Relaxed structures from a DFT study of interstitial Mo in GaAl7N8 (Cm)

They can include metastable forms and reference structures, such as a clean host or a free molecule. Learned potentials proposed many of the starting structures, and made any amorphous part.

A periodic cell (Al28Ga4MoN32, charge +1, atomic moments summing to 0.9 μB), relaxed in r2SCAN:
65
Lattice="-5.0094 -6.2314 -5.3961 5.0094 -6.2314 5.3961 -5.0098 -6.2314 5.3975" pbc="T T T"
Al -5.058 -7.796 -2.633
Al -7.515 -9.392 -1.768
N -4.432 -9.365 -1.817
Al -2.545 -9.363 -1.787
N -4.466 -6.23 -1.772
Al -2.58 -6.229 -1.756
N -7.313 -12.461 0.004
N -2.153 -12.461 0.002
Ga -0.006 -12.461 0.012
N -7.001 -9.343 0.021
Ga -5.059 -9.341 0.016
N -1.94 -9.32 0.005
Al -0.057 -9.337 0.04
N -1.994 -6.229 0.014
Ga -0.055 -6.23 0.009
N -1.94 -3.139 0.005
Al -0.057 -3.123 0.04
Al -7.674 -10.851 0.884
N -4.431 -7.752 0.929
Al -2.544 -7.777 0.916
N 0.578 -7.816 0.917
Al -2.544 -4.682 0.916
N 0.578 -4.644 0.917
N -4.352 -10.855 0.972
N 0.46 -10.856 0.972
Al -2.455 -10.823 0.972
N 0.46 -1.604 0.973
Mo -5.869 -12.461 1.63
N -6.964 -14.068 2.729
N -6.963 -10.853 2.729
Al -5.04 -7.771 2.696
N -1.926 -7.771 2.703
Al -0.033 -7.781 2.697
N -1.926 -4.688 2.703
Al -0.033 -4.678 2.697
Al -4.942 -14.208 2.816
N -1.942 -14.035 2.764
N -1.942 -10.887 2.764
Al -0.049 -10.895 2.763
Al -4.941 -10.714 2.817
N -4.45 -12.461 3.538
N 0.663 -6.229 3.494
Al 2.57 -6.229 3.482
Al -2.534 -12.461 3.622
Al -2.506 -9.299 3.629
N 0.577 -9.326 3.579
Al 2.465 -9.327 3.609
N -4.489 -6.229 3.556
Al -2.566 -6.229 3.603
N -4.4 -15.685 3.681
N -4.4 -9.237 3.682
Al 0.764 -6.23 5.3
N -1.951 -12.461 5.414
Al -0.043 -12.461 5.423
N -1.992 -9.348 5.417
Ga -0.05 -9.35 5.412
Al -2.542 -14.018 6.301
Al -2.543 -10.904 6.301
N 0.578 -10.939 6.325
Al -2.665 -7.84 6.28
Al 2.554 -7.867 6.368
N 0.657 -7.836 6.368
N -1.911 -14.041 8.082
N -1.911 -10.88 8.082
Al -0.031 -10.92 8.092

A periodic cell (Al28Ga4MoN32, charge -1, atomic moments summing to 0.6 μB), relaxed in r2SCAN:
65
Lattice="-5.0094 -6.2314 -5.3961 5.0094 -6.2314 5.3961 -5.0098 -6.2314 5.3975" pbc="T T T"
Al -5.032 -7.787 -2.649
N -4.381 -9.345 -1.827
Al -2.5 -9.337 -1.805
N -4.403 -6.236 -1.807
Al -2.516 -6.198 -1.792
Al -2.356 -3.1 -1.811
Al -5.009 -12.496 0.04
Ga -0.049 -12.476 0.032
N -6.911 -12.445 0.018
N -6.981 -9.341 0.005
Ga -5.025 -9.334 0.003
N -1.913 -9.339 -0.008
Al -0.016 -9.341 -0.012
N -1.958 -6.221 0.003
Ga -0.029 -6.2 0.04
N -1.841 -3.111 0.016
Al -7.519 -10.9 0.905
N -4.411 -10.916 0.894
Al -2.529 -10.906 0.864
N 0.606 -10.875 0.872
N -4.396 -7.751 0.897
Al -2.509 -7.782 0.889
N 0.609 -7.807 0.872
Al -2.444 -4.652 0.94
N 0.56 -4.684 1.015
N 0.544 -1.525 1.004
N -1.908 -10.898 2.632
N -1.909 -14.015 2.748
N -6.882 -10.916 2.685
Al -5.005 -10.881 2.67
Al 0.002 -10.916 2.655
Al -5.002 -7.792 2.669
N -1.87 -7.805 2.679
Al 0.027 -7.775 2.652
N -6.87 -13.932 2.753
Al -4.9 -13.783 2.82
N -1.894 -4.672 2.76
Al -0.009 -4.681 2.764
N 0.817 -9.316 3.291
Al -2.567 -9.355 3.536
N -4.474 -9.337 3.525
N -4.441 -15.564 3.571
Al -2.523 -15.572 3.603
Al -2.44 -12.416 3.616
Al -2.438 -6.268 3.623
N 0.578 -6.256 3.62
Al 2.479 -6.26 3.603
N -4.315 -12.307 3.665
N -4.315 -6.358 3.653
Ga -0.038 -9.75 4.9
N -1.91 -12.476 5.416
Al -0.005 -12.417 5.402
Al -4.809 -9.335 5.419
N -2.51 -9.313 5.359
N 3.032 -6.241 5.39
Al -2.51 -14.016 6.301
Al -2.572 -10.936 6.297
Al 2.501 -7.807 6.322
Al -2.593 -7.719 6.305
N 0.722 -11.064 6.458
N 0.668 -7.615 6.459
Mo -0.776 -9.325 7.017
N -1.866 -13.988 8.076
Al 0.091 -11.106 8.223
N -1.871 -10.981 8.159
